Relaxed point defects in Sr3Hf2O7 (Ccce)

Each is one defect in a periodic cell, named by the atoms that it adds and removes. Nearby atoms may have rearranged, and its site needn't be the most stable one. Unless it was free, the lattice is the bulk crystal's, which may come from another functional.

One O vacancy (Hf16O55Sr24), relaxed in HSE06:
95
Lattice="0 0 11.457 2.8643 -10.6428 5.7285 11.4573 0 5.7285" pbc="T T T"
O 1.167 -3.265 3.129
O 2.863 -5.322 4.298
Hf 2.865 -3.231 4.296
Sr 5.722 -1.317 4.302
O 2.866 -1.155 4.288
O 4.561 -3.264 5.464
O 4.033 -7.386 5.994
O 1.697 -3.25 5.994
O 7.427 -3.249 5.997
Sr 2.863 -9.33 7.144
Sr 2.865 -5.32 7.139
O 5.741 -5.321 7.148
O 5.723 -9.486 7.18
Hf 5.728 -7.409 7.164
Sr 8.593 -5.317 7.159
Hf 5.728 -3.231 7.163
Hf 11.46 -3.233 7.156
Sr 2.869 -1.312 7.154
Sr 8.602 -1.317 7.159
O 5.714 -1.154 7.164
O 11.462 -1.156 7.169
O 7.43 -7.376 8.327
O 4.026 -3.267 8.334
O 9.761 -3.256 8.325
O 4.556 -7.375 8.865
O 10.298 -7.392 8.859
O 1.172 -3.272 8.865
O 6.898 -3.259 8.859
O 2.876 -9.492 10.043
O 8.599 -9.491 10.018
Sr 5.733 -9.329 10.025
Sr 11.459 -9.326 10.028
Hf 2.864 -7.427 10.025
Hf 8.599 -7.417 10.025
Sr 5.749 -5.322 10.026
O 8.618 -5.323 10.027
Sr 11.452 -5.323 10.025
Hf 2.865 -3.215 10.025
Hf 8.597 -3.23 10.025
Sr 5.734 -1.314 10.033
Sr 11.459 -1.325 10.019
O 2.865 -1.151 10.013
O 8.596 -1.155 10.021
O 6.9 -7.385 11.191
O 12.625 -7.383 11.192
O 4.556 -3.271 11.184
O 10.297 -3.249 11.19
O 4.027 -7.368 11.716
O 9.761 -7.394 11.725
O 1.704 -3.261 11.716
O 7.43 -3.264 11.723
O 5.711 -9.485 12.889
O 11.467 -9.489 12.895
Sr 2.872 -9.331 12.886
Sr 8.593 -9.327 12.888
Hf 5.727 -7.408 12.885
Hf 11.46 -7.413 12.892
Sr 2.865 -5.322 12.909
O 5.744 -5.32 12.901
Sr 8.593 -5.327 12.887
O 11.448 -5.323 12.876
Hf 5.728 -3.23 12.886
Hf 11.459 -3.234 12.892
Sr 2.865 -1.312 12.897
Sr 8.601 -1.318 12.885
O 5.72 -1.155 12.873
O 11.453 -1.158 12.92
O 7.427 -7.393 14.053
O 13.163 -7.382 14.061
O 4.031 -3.257 14.055
O 9.756 -3.273 14.055
O 4.563 -7.376 14.587
O 10.288 -7.382 14.587
O 6.889 -3.246 14.589
Sr 11.448 -1.314 15.745
O 8.598 -1.152 15.742
O 2.874 -9.488 15.758
O 8.602 -9.488 15.755
Sr 5.719 -9.319 15.755
Sr 11.444 -9.329 15.763
Hf 2.864 -7.412 15.753
Hf 8.589 -7.414 15.755
Sr 5.734 -5.32 15.754
O 8.568 -5.321 15.755
Sr 11.435 -5.322 15.753
Hf 8.588 -3.227 15.752
O 6.89 -7.394 16.919
O 12.628 -7.376 16.912
O 10.288 -3.258 16.919
O 9.758 -7.375 17.451
O 11.453 -9.488 18.604
Sr 8.593 -9.325 18.612
Hf 11.46 -7.412 18.614
O 11.447 -5.322 18.627
O 13.157 -7.392 19.782
